Relaxed structures from a DFT study of Si on Al's site next to interstitial H in Al2O3 (R-3c)

They can include metastable forms, forms that only their symmetry keeps from distorting, and reference structures, such as a clean host or a free molecule. Many lattices were held, and may come from another functional. Learned potentials proposed many of the starting structures, and made any amorphous part.

A supercell with the defect (75 Al, 1 H, 114 O and 1 Si atoms, charge -1, net moment 1 μB), relaxed in HSE06:
191
Lattice="4.7596 10.9917 -4.3321 7.1393 -9.6178 -4.3321 -11.8989 -1.374 -4.3321" pbc="T T T"
Al 0.016 -0.01 -11.081
Al 0.01 -2.743 -10.587
Al -2.371 1.373 -10.591
Al 2.379 1.364 -10.587
O -0.92 4.117 -9.751
O -3.1 -5.386 -9.747
O -0.929 -4.118 -9.739
O -3.108 -2.86 -9.746
O 1.653 -2.862 -9.73
O -0.73 -1.263 -9.739
O 4.033 -1.259 -9.73
O -3.295 0.002 -9.745
O 1.455 0 -9.73
O 6.218 0.006 -9.74
O -0.734 1.26 -9.74
O 4.031 1.265 -9.739
O -3.108 2.854 -9.746
O 1.658 2.864 -9.739
O -3.096 5.373 -9.74
Al -4.738 -5.513 -8.904
Al 0.001 -5.496 -8.912
Al -2.376 -1.376 -8.907
Al 2.38 -1.374 -8.888
Al 7.14 -1.373 -8.912
Al -4.758 2.748 -8.906
Al 0 2.747 -8.912
Al 4.756 2.746 -8.907
Al -2.371 6.872 -8.877
Al -4.759 8.244 -8.598
Al -4.763 -8.247 -8.416
Al -2.379 -4.124 -8.424
Al 2.379 -4.123 -8.427
Al -4.742 0.007 -8.421
Al 0 0.002 -8.427
Al 4.762 0 -8.427
Al 9.524 0 -8.426
Al -2.381 4.126 -8.426
Al 2.378 4.122 -8.424
O -6.418 -8.354 -7.581
O -1.648 -8.345 -7.577
O -4.027 -6.756 -7.581
O 0.725 -6.764 -7.581
O -6.202 -5.508 -7.586
O -1.463 -5.501 -7.582
O 3.301 -5.498 -7.579
O -4.029 -4.233 -7.579
O 0.716 -4.249 -7.595
O 5.492 -4.235 -7.587
O -6.418 -2.64 -7.586
O -1.654 -2.638 -7.586
O 3.107 -2.638 -7.574
O 7.876 -2.638 -7.582
O -3.833 -1.377 -7.582
O 0.922 -1.371 -7.574
O 5.702 -1.377 -7.596
O 10.431 -1.377 -7.577
O -6.38 -0.105 -7.585
O -1.652 -0.109 -7.579
O 3.111 -0.112 -7.574
O 7.876 -0.112 -7.581
O -4.023 1.492 -7.582
O 0.722 1.504 -7.595
O 5.491 1.486 -7.579
O 10.251 1.488 -7.581
O -6.214 2.741 -7.581
O 8.063 2.739 -7.582
O -1.461 2.754 -7.581
O 3.302 2.752 -7.587
O -4.034 4.012 -7.581
O 0.727 4.018 -7.582
O 5.484 4.008 -7.582
O -1.643 5.6 -7.577
O 3.109 5.606 -7.579
O -3.821 6.871 -7.564
O 0.922 6.866 -7.581
O -6.418 8.118 -7.564
O -4.039 9.743 -7.564
O -3.851 -9.577 -7.527
O -6.438 5.575 -7.527
O -1.609 8.124 -7.527
Al -0.001 -2.755 -6.762
Al 4.767 -2.745 -6.762
Al 2.374 1.379 -6.762
Al -7.154 -6.869 -6.739
Al -2.382 -6.875 -6.736
Al 2.375 -6.872 -6.739
Al -4.767 -2.747 -6.731
Al 9.525 -2.747 -6.736
Al -7.132 1.361 -6.739
Al -2.379 1.38 -6.739
Al 7.144 1.371 -6.739
Al -4.758 5.515 -6.749
Al -0.003 5.5 -6.736
Al 4.764 5.503 -6.731
Al -2.396 9.609 -6.749
Al 2.375 -9.624 -6.259
Al -4.763 -5.498 -6.257
Al -0.009 -5.502 -6.267
Al 4.764 -5.502 -6.263
Al -2.386 -1.374 -6.263
Al 7.15 -1.379 -6.267
Al -9.515 2.746 -6.257
Al -4.762 2.756 -6.259
Al -0.001 2.759 -6.266
Al 4.763 2.754 -6.263
Al -2.388 6.876 -6.255
Al 2.38 6.875 -6.257
Al -7.165 -1.4 -6.206
Al 2.38 -1.374 -6.206
Al 7.13 6.905 -6.206
O 1.414 -2.84 -5.472
O 4.133 -1.477 -5.472
O 1.594 0.196 -5.472
O 4.026 -9.727 -5.414
O 1.649 -8.139 -5.413
O 6.401 -8.122 -5.415
O -0.923 -6.869 -5.415
O 3.835 -6.874 -5.42
O -3.115 -5.614 -5.415
O 1.642 -5.629 -5.421
O 6.411 -5.609 -5.415
O -5.475 -4.016 -5.408
O -0.763 -4.028 -5.423
O 4.041 -4.017 -5.432
O 6.25 -2.769 -5.423
O -3.303 -2.747 -5.415
O -5.474 -1.482 -5.415
O -0.739 -1.491 -5.432
O -7.864 0.128 -5.408
O -3.111 0.117 -5.42
O 6.434 0.115 -5.421
O -10.443 1.389 -5.408
O -5.677 1.377 -5.414
O -0.936 1.393 -5.421
O 3.838 1.386 -5.432
O -7.864 2.641 -5.419
O -3.113 2.641 -5.413
O 6.416 2.636 -5.42
O 1.653 2.675 -5.423
O -5.483 4.23 -5.408
O -0.728 4.235 -5.415
O 4.033 4.235 -5.415
O -3.3 5.495 -5.407
O 1.455 5.505 -5.415
O 6.213 5.483 -5.415
O 4.019 6.749 -5.407
O -0.728 6.751 -5.407
O 1.646 8.357 -5.419
O 3.821 9.613 -5.408
O -7.946 -2.72 -5.288
O -10.329 -1.399 -5.289
O 6.377 8.242 -5.289
Al 4.76 -8.245 -4.575
Al 2.384 -4.169 -4.582
Al -2.405 -4.132 -4.572
Al -4.76 0.001 -4.574
Al -0.043 0.02 -4.581
Al 4.798 0.028 -4.581
Al -2.379 4.126 -4.575
Al 2.384 4.149 -4.572
Al -9.525 0.007 -4.545
Al 4.758 8.235 -4.545
H 2.38 -1.375 -4.439
Al 2.378 -6.888 -4.088
Al -0.048 -2.79 -4.131
Al 4.821 -2.769 -4.131
Al -4.76 -2.743 -4.084
Al -7.141 1.371 -4.094
Al -2.394 1.385 -4.088
Al 2.368 1.438 -4.131
Al 0.002 5.497 -4.092
Al 4.765 5.494 -4.083
O 3.099 -5.413 -3.252
O 0.923 -4.114 -3.254
O 3.182 -2.971 -3.258
O -1.669 -2.866 -3.254
O 0.597 -1.271 -3.257
O -1.477 0.023 -3.252
O 3.362 0.12 -3.258
O -4.039 1.265 -3.25
O 0.736 1.258 -3.254
O -1.65 2.865 -3.25
O 3.112 2.879 -3.254
O -4.025 -1.256 -3.249
O -6.216 -0.003 -3.249
O 0.921 4.123 -3.247
O 3.106 5.386 -3.249
Si 2.38 -1.374 -3.032
Al -2.372 -1.362 -2.406
Al 0.004 2.741 -2.399
Al 0.036 -0.009 -1.874
